Relaxed point defects in Ag3Ge5P6 (I-43m)

Each is one defect in a periodic cell, named by the atoms that it adds and removes. Nearby atoms may have rearranged, and its site needn't be the most stable one. Unless it was free, the lattice is the bulk crystal's, which may come from another functional.

One interstitial Cu atom (Ag12CuGe20P24, charge +1), relaxed in r2SCAN:
57
Lattice="0 0 -10.36 0 10.36 0 10.36 0 0" pbc="T T T"
Ge 5.181 7.757 -10.352
Ge 2.584 5.192 -10.348
P 9.067 3.827 -9.068
P 6.532 1.361 -8.998
P 1.373 6.648 -8.988
P 3.736 9.03 -9.049
P 3.855 3.862 -8.934
P 6.533 6.53 -8.9
Cu 8.729 1.64 -8.718
Ag 0.133 10.209 -8.394
Ge 2.222 2.204 -8.151
Ge 8.196 8.161 -8.143
Ge 0.031 5.203 -7.752
Ge 5.159 10.332 -7.75
Ge 3.028 7.4 -7.357
Ge 7.312 3.104 -7.255
Ag 5.14 5.207 -7.218
P 1.34 9.016 -6.601
P 9.069 1.29 -6.533
P 3.857 1.424 -6.494
P 1.438 3.848 -6.509
P 8.92 6.479 -6.491
P 6.494 8.895 -6.512
Ge 2.583 0.01 -5.167
Ge 0.031 2.606 -5.155
Ag 5.143 3.141 -5.15
Ag 3.107 5.176 -5.18
Ag 5.119 7.2 -5.196
Ge 0.001 7.757 -5.179
Ge 7.738 10.334 -5.17
Ag 7.146 5.251 -5.11
P 8.92 3.869 -3.88
P 3.859 8.927 -3.868
P 6.536 1.458 -3.827
P 1.455 6.541 -3.819
P 9.019 9.012 -3.765
P 1.373 1.37 -3.709
Ag 5.12 5.167 -3.16
Ge 3.029 3.002 -2.961
Ge 7.397 7.36 -2.997
Ge 5.182 0.006 -2.602
Ge 0.002 5.182 -2.602
Ge 8.197 2.22 -2.196
Ge 2.237 8.176 -2.184
Ag 0.023 10.291 -2.118
P 6.493 3.849 -1.464
P 3.859 6.491 -1.432
P 6.589 8.994 -1.363
P 3.737 1.311 -1.331
P 1.341 3.759 -1.344
P 9.02 6.595 -1.344
Ag 0.11 1.972 -0.173
Ag 0.024 8.243 -0.061
Ag 2.052 10.246 -0.119
Ag 8.302 10.235 -0.121
Ge 5.159 2.608 -0.027
Ge 7.737 5.19 -0.025

One interstitial Cu atom (Ag12CuGe20P24, charge -1), loosely relaxed in r2SCAN:
57
Lattice="0 0 -10.36 0 10.36 0 10.36 0 0" pbc="T T T"
Ge 7.774 5.123 -10.351
Ge 5.205 7.715 -10.354
Ag 0.031 8.246 -10.354
Ge 2.627 5.136 -10.337
P 6.635 1.209 -9.11
P 3.72 8.948 -9.061
P 9.045 3.706 -9.043
P 1.396 6.594 -8.986
P 3.889 3.731 -8.943
P 6.554 6.485 -8.892
Ag 0.072 0.016 -8.36
Ge 2.198 2.139 -8.162
Ge 8.2 8.156 -8.137
Ge 5.204 10.256 -7.862
Ge 0.025 5.136 -7.794
Cu 5.684 2.706 -7.605
Ge 3.013 7.374 -7.342
Ag 5.187 5.238 -7.159
Ge 7.828 3.399 -6.928
P 9.048 1.285 -6.608
P 3.89 1.368 -6.576
P 1.344 9.021 -6.609
P 1.437 3.798 -6.518
P 8.953 6.456 -6.505
P 6.506 8.874 -6.516
Ge 0.026 2.527 -5.173
Ag 3.093 5.17 -5.214
Ag 5.096 7.203 -5.197
Ge 0.005 7.753 -5.182
Ge 2.626 10.335 -5.176
Ge 7.777 10.334 -5.192
Ag 5.14 3.143 -5.072
Ag 7.21 5.364 -4.954
P 8.956 3.824 -3.86
P 3.874 8.886 -3.863
P 6.555 1.432 -3.829
P 1.445 6.512 -3.815
P 1.394 1.326 -3.72
P 9.035 8.99 -3.746
Ag 5.073 5.128 -3.14
Ge 7.46 7.322 -2.995
Ge 3.02 2.964 -2.945
Ge 0.011 5.146 -2.568
Ge 5.21 10.322 -2.601
Ge 8.196 2.199 -2.158
Ge 2.234 8.149 -2.177
Ag 0.057 10.264 -2.075
P 3.722 1.249 -1.368
P 6.491 3.809 -1.449
P 3.867 6.454 -1.428
P 1.35 3.711 -1.307
P 9.037 6.576 -1.327
P 6.63 8.969 -1.344
Ge 5.201 2.454 -0.062
Ag 0.006 1.961 -0.043
Ag 2.034 10.273 -0.048
Ag 8.389 10.266 -0.028

One interstitial Cu atom (Ag12CuGe20P24, charge -3), relaxed in r2SCAN:
57
Lattice="0 0 -10.36 0 10.36 0 10.36 0 0" pbc="T T T"
Ag 2.018 0.022 -10.288
Ge 2.715 5.082 -10.322
Ag 0.032 8.26 -10.345
P 6.651 1.211 -9.108
P 3.724 8.96 -9.064
P 9.057 3.72 -9.044
P 1.404 6.57 -9.038
P 6.53 6.47 -8.921
P 3.961 3.634 -8.825
Ag 10.35 10.349 -8.343
Ge 2.247 2.116 -8.187
Ge 8.179 8.136 -8.14
Ge 5.21 10.268 -7.859
Ge 0.034 5.146 -7.785
Cu 5.771 2.722 -7.545
Ge 2.984 7.376 -7.371
Ag 5.162 5.258 -7.143
Ge 7.935 3.396 -6.927
P 3.953 1.479 -6.666
P 9.054 1.286 -6.583
P 1.337 9.01 -6.607
P 1.449 3.778 -6.53
P 8.937 6.458 -6.513
P 6.493 8.838 -6.53
Ge 0.034 2.532 -5.154
Ag 3.084 5.169 -5.182
Ag 5.069 7.22 -5.19
Ge -0.001 7.746 -5.194
Ge 7.773 10.299 -5.205
Ge 2.697 10.353 -5.23
Ag 5.12 3.18 -5.012
Ag 7.193 5.353 -4.983
P 8.932 3.814 -3.858
P 3.819 8.889 -3.856
P 6.531 1.404 -3.845
P 1.433 6.512 -3.813
P 1.397 1.272 -3.733
P 9.027 8.972 -3.741
Ag 5.102 5.221 -3.124
Ge 2.994 2.936 -2.957
Ge 7.451 7.316 -2.991
Ge 0.005 5.129 -2.574
Ge 5.179 10.297 -2.6
Ge 8.16 2.204 -2.165
Ge 2.227 8.187 -2.165
Ag 0.118 10.212 -2.054
P 6.467 3.811 -1.485
P 3.725 1.251 -1.36
P 3.804 6.481 -1.43
P 1.356 3.717 -1.321
P 9.031 6.573 -1.336
P 6.618 8.973 -1.346
Ag 10.328 1.985 -0.068
Ge 5.209 2.457 -0.051
Ag 8.387 10.292 -0.066
Ge 7.773 5.106 -0.019
Ge 5.175 7.724 -0.02

One interstitial Cu atom (Ag12CuGe20P24, charge -2, atomic moments summing to 0.5 μB), loosely relaxed in r2SCAN:
57
Lattice="0 0 -10.36 0 10.36 0 10.36 0 0" pbc="T T T"
Ge 2.671 5.121 -10.321
P 6.631 1.206 -9.109
P 3.719 8.948 -9.067
P 9.048 3.712 -9.046
P 1.392 6.587 -9.007
P 3.914 3.678 -8.882
P 6.543 6.473 -8.905
Ag 0.071 0.016 -8.355
Ge 2.214 2.129 -8.171
Ge 8.184 8.15 -8.138
Ge 5.196 10.259 -7.862
Ge 0.02 5.142 -7.791
Cu 5.731 2.717 -7.587
Ge 2.997 7.373 -7.356
Ag 5.182 5.245 -7.15
Ge 7.885 3.401 -6.926
P 9.047 1.28 -6.603
P 3.915 1.427 -6.626
P 1.352 9.024 -6.604
P 1.436 3.792 -6.525
P 8.948 6.464 -6.504
P 6.49 8.852 -6.524
Ge 0.023 2.527 -5.17
Ag 3.085 5.163 -5.199
Ag 5.08 7.2 -5.183
Ge 0.008 7.758 -5.186
Ge 7.773 10.311 -5.205
Ge 2.67 10.352 -5.192
Ag 5.149 3.163 -5.058
Ag 7.203 5.363 -4.951
P 8.953 3.822 -3.855
P 3.848 8.886 -3.854
P 6.547 1.418 -3.843
P 1.442 6.519 -3.809
P 1.393 1.308 -3.728
P 9.029 8.984 -3.745
Ag 5.062 5.144 -3.126
Ge 7.453 7.324 -2.991
Ge 3.007 2.956 -2.949
Ge 0.015 5.141 -2.564
Ge 5.201 10.311 -2.603
Ge 8.184 2.197 -2.166
Ge 2.238 8.171 -2.162
Ag 0.048 10.273 -2.071
P 6.48 3.8 -1.466
P 3.724 1.248 -1.371
P 3.835 6.467 -1.432
P 1.359 3.717 -1.303
P 9.033 6.576 -1.332
P 6.625 8.973 -1.338
Ge 5.196 2.453 -0.055
Ag 0.011 1.974 -0.04
Ge 7.773 5.113 -0.009
Ge 5.192 7.712 -0.006
Ag 0.033 8.254 -0.004
Ag 2.032 10.283 -0.045
Ag 8.392 10.278 -0.021

One interstitial Cu atom (Ag12CuGe20P24, atomic moments summing to 0.5 μB), loosely relaxed in r2SCAN:
57
Lattice="0 0 -10.36 0 10.36 0 10.36 0 0" pbc="T T T"
Ge 5.204 7.727 -10.355
Ge 7.781 5.134 -10.342
Ag 8.353 10.328 -10.328
P 9.204 3.723 -9.131
P 3.758 9.014 -9.069
P 6.657 1.342 -8.979
P 1.375 6.627 -9.042
P 3.849 3.755 -8.884
P 6.557 6.504 -8.886
Ag 0.134 10.294 -8.416
Ge 2.175 2.174 -8.135
Ge 8.219 8.138 -8.13
Ge 0.071 5.181 -7.767
Ge 5.195 10.313 -7.772
Ge 7.799 2.951 -7.371
Ge 2.994 7.393 -7.413
Cu 5.471 2.99 -7.338
Ag 4.883 5.51 -7.244
P 9.2 1.189 -6.597
P 3.856 1.432 -6.561
P 1.342 8.979 -6.594
P 1.475 3.844 -6.475
P 8.908 6.403 -6.501
P 6.53 8.883 -6.511
Ag 7.071 4.81 -5.518
Ge 10.348 7.697 -5.178
Ge 2.631 10.316 -5.159
Ge 7.778 10.337 -5.184
Ge 0.066 2.555 -5.14
Ag 3.145 5.222 -5.07
Ag 5.387 7.19 -5.059
Ag 4.898 3.072 -4.81
P 8.906 3.825 -3.92
P 3.885 8.88 -3.859
P 6.559 1.43 -3.809
P 1.453 6.533 -3.785
P 9.014 8.98 -3.762
P 1.37 1.278 -3.693
Ag 5.41 5.27 -3.137
Ge 2.992 2.91 -2.932
Ge 7.364 7.385 -2.929
Ge 10.346 5.143 -2.62
Ge 5.205 10.323 -2.586
Ge 8.226 2.195 -2.184
Ge 2.279 8.163 -2.154
Ag 10.322 10.29 -2.079
P 6.532 3.808 -1.436
P 3.888 6.457 -1.444
P 3.758 1.256 -1.308
P 1.341 3.726 -1.342
P 9.017 6.56 -1.334
P 6.626 9.029 -1.285
Ag 2.045 10.167 -0.162
Ag 0.109 1.907 -0.051
Ge 5.193 2.55 -0.005
Ge 2.633 5.159 -0.005
Ag 10.333 8.243 -0.029
